Relaxed crystal structures

K2MnVF6 (R-3), relaxed in r2SCAN+rVV10:
{"group": "R-3", "cell": {"a": 5.848, "c": 14.184}, "sites": [["V", "3a", 0, 0, 0], ["Mn", "3b", 0, 0, 0.5], ["K", "6c", 0, 0, 0.2497], ["F", "18f", 0.1332, 0.3311, 0.0827]]}

CrVF6 (R-3), relaxed in r2SCAN+rVV10:
{"group": "R-3", "cell": {"a": 4.886, "c": 13.382}, "sites": [["V", "3a", 0, 0, 0], ["Cr", "3b", 0, 0, 0.5], ["F", "18f", 0.0293, 0.3348, 0.0843]]}
